Relaxed surfaces of ZnSc26N27 (Fm-3m)

Miller indices refer to the conventional cell with roughly a = 13.5 Å. A slab's termination, or an adsorbate's site, needn't be the most stable one. Unless it was free, the lattice is the bulk crystal's, which may come from another functional.

A (100) slab (54 N, 52 Sc and 2 Zn atoms), relaxed in r2SCAN with the first 36 atoms held:
108
Lattice="9.5339 0 0 0 9.5339 0 0 0 26.1536" pbc="T T F"
N 0 0 11.962
N 3.18 0 11.962
N 6.354 0 11.962
Sc 1.592 1.592 11.962
Sc 4.767 1.614 11.962
Sc 7.941 1.592 11.962
N 3.14 3.14 11.962
N 6.394 3.14 11.962
N 0 3.18 11.962
Sc 1.614 4.767 11.962
Zn 4.767 4.767 11.962
Sc 7.92 4.767 11.962
N 0 6.354 11.962
N 3.14 6.394 11.962
N 6.394 6.394 11.962
Sc 1.592 7.941 11.962
Sc 4.767 7.92 11.962
Sc 7.941 7.941 11.962
Sc 0 0 14.214
Sc 3.174 0 14.206
Sc 6.36 0 14.206
N 1.59 1.59 14.21
N 4.767 1.594 14.206
N 7.944 1.59 14.21
Sc 0 3.174 14.206
Sc 3.191 3.191 14.191
Sc 6.343 3.191 14.191
N 1.594 4.767 14.206
N 7.94 4.767 14.206
Sc 3.191 6.343 14.191
Sc 6.343 6.343 14.191
Sc 0 6.36 14.206
N 1.59 7.944 14.21
N 4.767 7.94 14.206
N 7.944 7.944 14.21
N 4.767 4.767 14.263
N 0 0 7.507
N 3.182 0 7.52
N 6.352 0 7.52
Sc 1.592 1.592 7.529
Sc 4.767 1.592 7.527
Sc 7.942 1.592 7.529
N 0 3.182 7.52
N 3.173 3.173 7.506
N 6.361 3.173 7.506
Sc 1.592 4.767 7.527
Sc 4.767 4.767 7.515
Sc 7.942 4.767 7.527
N 0 6.352 7.52
N 3.173 6.361 7.506
N 6.361 6.361 7.506
Sc 1.592 7.942 7.529
Sc 4.767 7.942 7.527
Sc 7.942 7.942 7.529
N 4.767 4.767 9.63
Sc 0 0 9.719
Sc 3.177 0 9.722
Sc 6.357 0 9.722
N 1.587 1.587 9.693
N 4.767 1.597 9.705
N 7.946 1.587 9.693
Sc 0 3.177 9.722
Sc 3.194 3.194 9.737
Sc 6.34 3.194 9.737
N 1.597 4.767 9.705
N 7.937 4.767 9.705
Sc 3.194 6.34 9.737
Sc 6.34 6.34 9.737
Sc 0 6.357 9.722
N 1.587 7.946 9.693
N 4.767 7.937 9.705
N 7.946 7.946 9.693
N 0 0 16.377
Sc 4.767 4.767 16.45
N 3.17 0 16.482
N 6.364 0 16.482
Sc 1.577 1.577 16.462
Sc 4.767 1.59 16.469
Sc 7.956 1.577 16.462
N 0 3.17 16.482
N 3.178 3.178 16.478
N 6.356 3.178 16.478
Sc 1.59 4.767 16.469
Sc 7.944 4.767 16.469
N 0 6.364 16.482
N 3.178 6.356 16.478
N 6.356 6.356 16.478
Sc 4.767 7.944 16.469
Sc 1.577 7.956 16.462
Sc 7.956 7.956 16.462
Zn 0 0 18.507
Sc 3.136 0 18.67
Sc 6.398 0 18.67
N 1.628 1.628 18.657
N 4.767 1.59 18.662
N 7.906 1.628 18.657
Sc 0 3.136 18.67
Sc 3.173 3.173 18.654
Sc 6.361 3.173 18.654
N 1.59 4.767 18.662
N 4.767 4.767 18.678
N 7.944 4.767 18.662
Sc 0 6.398 18.67
Sc 3.173 6.361 18.654
Sc 6.361 6.361 18.654
N 1.628 7.906 18.657
N 4.767 7.944 18.662
N 7.906 7.906 18.657

A (100) slab (54 N, 52 Sc and 2 Zn atoms), relaxed in r2SCAN:
108
Lattice="9.5339 0 0 0 9.5339 0 0 0 26.2424" pbc="T T F"
N 0 0 7.462
N 3.181 3.181 7.544
N 6.353 3.181 7.544
N 3.181 6.353 7.544
N 6.353 6.353 7.544
N 3.174 0 7.566
N 6.359 0 7.566
Sc 1.573 1.573 7.584
Sc 4.767 1.591 7.567
Sc 7.961 1.573 7.584
N 0 3.174 7.566
Sc 1.591 4.767 7.567
Sc 4.767 4.767 7.555
Sc 7.943 4.767 7.567
N 0 6.359 7.566
Sc 4.767 7.943 7.567
Sc 1.573 7.961 7.584
Sc 7.961 7.961 7.584
Zn 0 0 9.716
N 1.624 1.624 9.739
N 4.767 1.59 9.739
N 7.91 1.624 9.739
N 1.59 4.767 9.739
N 4.767 4.767 9.727
N 7.944 4.767 9.739
N 1.624 7.91 9.739
N 4.767 7.944 9.739
N 7.91 7.91 9.739
Sc 3.154 0 9.756
Sc 6.38 0 9.756
Sc 0 3.154 9.756
Sc 3.176 3.176 9.755
Sc 6.358 3.176 9.755
Sc 0 6.38 9.756
Sc 3.176 6.358 9.755
Sc 6.358 6.358 9.755
N 3.173 0 11.998
N 6.361 0 11.998
Sc 1.575 1.575 11.981
Sc 4.767 1.594 11.998
Sc 7.959 1.575 11.981
N 0 3.173 11.998
N 3.177 3.177 11.998
N 6.356 3.177 11.998
Sc 1.594 4.767 11.998
Sc 4.767 4.767 12.006
Sc 7.94 4.767 11.998
N 0 6.361 11.998
N 3.177 6.356 11.998
N 6.356 6.356 11.998
Sc 4.767 7.94 11.998
Sc 1.575 7.959 11.981
Sc 7.959 7.959 11.981
N 0 0 12.053
Sc 0 0 14.236
Sc 3.173 0 14.245
Sc 6.361 0 14.245
N 1.589 1.589 14.244
N 4.767 1.594 14.245
N 7.944 1.589 14.244
Sc 0 3.173 14.245
N 1.594 4.767 14.245
N 4.767 4.767 14.189
N 7.94 4.767 14.245
Sc 0 6.361 14.245
N 1.589 7.944 14.244
N 4.767 7.94 14.245
N 7.944 7.944 14.244
Sc 3.192 3.192 14.261
Sc 6.342 3.192 14.261
Sc 3.192 6.342 14.261
Sc 6.342 6.342 14.261
N 0 0 16.515
N 3.177 0 16.504
N 6.357 0 16.504
Sc 1.591 1.591 16.488
Sc 4.767 1.613 16.486
Sc 7.943 1.591 16.488
N 3.143 3.143 16.504
N 6.391 3.143 16.504
N 0 3.177 16.504
Sc 1.613 4.767 16.486
Zn 4.767 4.767 16.527
Sc 7.921 4.767 16.486
N 0 6.357 16.504
N 3.143 6.391 16.504
N 6.391 6.391 16.504
Sc 1.591 7.943 16.488
Sc 4.767 7.921 16.486
Sc 7.943 7.943 16.488
Sc 0 0 18.687
Sc 3.176 0 18.675
Sc 6.357 0 18.675
N 1.586 1.586 18.698
N 4.767 1.592 18.676
N 7.948 1.586 18.698
Sc 0 3.176 18.675
Sc 3.194 3.194 18.659
Sc 6.34 3.194 18.659
N 1.592 4.767 18.676
N 7.941 4.767 18.676
Sc 3.194 6.34 18.659
Sc 6.34 6.34 18.659
Sc 0 6.357 18.675
N 1.586 7.948 18.698
N 4.767 7.941 18.676
N 7.948 7.948 18.698
N 4.767 4.767 18.781
